Relaxed point defects in LiGaS2 (Pna21)

Each is one defect in a periodic cell, named by the atoms that it adds and removes. Nearby atoms may have rearranged, and its site needn't be the most stable one. Unless it was free, the lattice is the bulk crystal's, which may come from another functional.

P in place of one S atom (Ga16Li16PS31, charge +1), loosely relaxed in r2SCAN+rVV10:
64
Lattice="-6.5018 -7.8309 6.2165 6.5018 -7.8309 6.2165 -6.5018 7.8309 6.2165" pbc="T T T"
S 0.594 -2.846 2.413
Ga -0.492 -0.979 3.135
S -3.673 -2.945 5.387
S -0.401 -0.904 5.407
S 2.595 -6.791 5.549
S -3.87 -6.718 5.538
S -0.637 -4.983 5.486
S -3.812 1.025 5.45
Li -5.989 -2.967 5.954
Ga -5.972 0.838 6.097
Ga -6.025 -6.841 6.246
Ga 3.698 -4.911 6.227
Ga -2.795 -4.848 6.249
Li 0.528 -2.971 6.204
Li -2.637 -0.947 6.21
Ga -2.785 2.911 6.23
Li -5.93 4.86 6.237
Ga 0.437 -6.813 6.272
P -5.731 -2.101 8.325
S -5.778 0.121 8.378
S -6.047 -6.921 8.522
S 0.374 -6.878 8.541
S 3.694 -4.812 8.508
S -2.915 -4.735 8.521
S -2.891 2.971 8.509
S 0.608 -10.704 8.625
S -2.698 -8.9 8.615
S 3.863 -8.876 8.596
S 0.537 -2.915 8.628
S -2.483 -0.966 8.608
Ga 2.784 -10.735 9.329
Ga -0.523 -8.834 9.257
Li 2.677 -6.87 9.25
Li -3.787 -6.844 9.311
Ga -3.679 -2.742 9.332
Li -7.073 3.03 9.316
Ga -3.754 -10.762 9.356
Li -7.144 -5.034 9.37
Li -0.663 -4.879 9.43
Ga -0.367 -0.955 9.352
Li -3.677 0.917 9.401
Ga -7.355 -1.233 9.655
S -0.538 -8.787 11.522
S -3.711 -10.839 11.633
S -10.196 -3.02 11.621
S -3.662 -2.983 11.608
S -0.374 -0.931 11.628
S -0.646 -12.838 11.723
S -3.841 -6.764 11.716
S -7.107 -4.954 11.738
S -7.056 -0.939 11.826
S -0.549 -5.047 11.883
Ga -5.997 -6.828 12.447
Li -2.652 -0.958 12.407
Li -2.743 -8.793 12.46
Ga -2.772 -4.907 12.451
Li -5.908 -2.966 12.457
Li -9.355 -0.94 12.472
S -6.026 -6.86 14.725
S -2.803 -4.823 14.731
S -2.84 -8.862 14.907
Li -7.111 -4.879 15.514
Ga -3.843 -10.816 15.57
Li -3.845 -6.777 15.592

P in place of one S atom (Ga16Li16PS31, charge +3), relaxed in r2SCAN+rVV10:
64
Lattice="-6.5018 -7.8309 6.2165 6.5018 -7.8309 6.2165 -6.5018 7.8309 6.2165" pbc="T T T"
S 0.612 -2.848 2.384
Ga -0.429 -0.98 3.137
S -3.623 -2.97 5.431
S -0.389 -0.921 5.408
S -3.83 -6.775 5.504
S 2.667 -6.825 5.556
S -0.58 -4.969 5.62
S -3.89 1.026 5.593
Ga -5.99 -6.893 6.244
Ga -2.763 -4.91 6.208
Li 0.572 -2.94 6.242
Li -2.636 -0.944 6.187
Ga -2.782 2.922 6.219
Li -5.976 4.821 6.203
Ga 0.531 -6.824 6.266
Ga 3.726 -4.95 6.254
Ga -5.972 1.092 6.475
P -7.362 -2.116 7.82
S -6.024 -6.921 8.513
S -2.948 -4.878 8.508
S 3.596 -4.919 8.532
S -2.753 2.995 8.493
S 3.902 -8.86 8.627
S 0.461 -7.004 8.565
S 0.487 -2.918 8.643
S -2.628 -1.032 8.611
S -2.713 -8.916 8.663
S -5.948 1.267 8.728
S 0.639 -10.797 8.77
Ga -0.539 -8.943 8.852
Li -7.189 -5.059 9.311
Li -0.62 -5.006 9.298
Ga -3.768 -10.862 9.361
Ga 2.912 -10.716 9.373
Li 2.701 -6.954 9.42
Li -3.829 -6.895 9.375
Ga -0.419 -0.955 9.354
Li -3.674 1.011 9.411
Ga -3.14 -2.959 9.51
Ga -6.782 -0.622 9.469
Li -7.11 3.166 9.478
Li 0.551 -10.892 11.44
S -3.686 -10.887 11.63
S -10.223 -3.009 11.627
S -0.396 -0.954 11.616
S -3.878 -6.689 11.721
S -7.127 -4.972 11.689
S -0.614 -5.044 11.719
S -3.647 -2.968 11.651
S -6.916 -0.928 11.66
S -0.623 -12.894 11.75
S -0.466 -8.826 12.264
Li -2.936 -8.746 12.285
Ga -6.033 -6.828 12.43
Li -9.256 -0.973 12.413
Ga -2.738 -4.904 12.499
Li -5.944 -3.041 12.46
Li -2.62 -0.936 12.466
S -5.98 -6.941 14.713
S -2.723 -9.036 14.753
S -2.785 -4.816 14.76
Ga -3.888 -10.92 15.593
Li -3.763 -6.807 15.551
Li -7.077 -5.032 15.571

P in place of one S atom (Ga16Li16PS31, charge +2, atomic moments summing to 0.6 μB), loosely relaxed in r2SCAN+rVV10:
64
Lattice="-6.5018 -7.8309 6.2165 6.5018 -7.8309 6.2165 -6.5018 7.8309 6.2165" pbc="T T T"
S 0.601 -2.855 2.405
Ga -0.48 -0.99 3.123
S -3.63 -2.947 5.382
S -0.392 -0.912 5.393
S -3.871 -6.739 5.512
S -0.621 -5.003 5.484
S -3.801 1.045 5.46
S 2.597 -6.805 5.557
Li -5.931 -3.011 5.826
Ga -5.957 0.918 6.055
Ga -6.026 -6.848 6.237
Ga -2.782 -4.879 6.195
Ga 3.684 -4.915 6.239
Li 0.528 -2.975 6.2
Li -2.621 -0.935 6.163
Ga -2.765 2.938 6.236
Li -5.924 4.882 6.236
Ga 0.446 -6.827 6.29
P -5.698 -1.894 8.388
S -5.818 0.25 8.419
S -6.036 -6.936 8.508
S -2.925 -4.784 8.48
S 3.683 -4.814 8.517
S -2.871 2.985 8.509
S 3.869 -8.87 8.59
S 0.38 -6.898 8.562
S 0.52 -2.917 8.622
S -2.48 -0.942 8.572
S 0.606 -10.704 8.66
S -2.692 -8.902 8.656
Ga 2.794 -10.721 9.317
Ga -0.525 -8.845 9.3
Li -3.804 -6.876 9.329
Li 2.681 -6.874 9.252
Ga -3.479 -2.791 9.302
Li -7.097 3.059 9.325
Ga -3.758 -10.77 9.372
Li -7.177 -5.108 9.385
Li -0.648 -4.898 9.401
Ga -0.344 -0.952 9.353
Li -3.645 0.957 9.421
Ga -7.445 -1.155 9.674
S -3.688 -2.976 11.549
S -3.714 -10.843 11.645
S -0.507 -8.773 11.597
S -10.195 -3.006 11.625
S -0.393 -0.932 11.619
S -0.654 -12.84 11.745
S -3.848 -6.764 11.716
S -7.095 -4.945 11.733
S -0.566 -5.003 11.85
S -7.067 -0.947 11.833
Li -2.758 -8.797 12.44
Ga -6.009 -6.833 12.432
Ga -2.79 -4.91 12.433
Li -2.662 -0.954 12.412
Li -5.928 -2.967 12.483
Li -9.363 -0.939 12.515
S -6.052 -6.855 14.711
S -2.817 -4.815 14.706
S -2.887 -8.867 14.873
Li -7.109 -4.875 15.539
Ga -3.862 -10.831 15.579
Li -3.862 -6.769 15.571
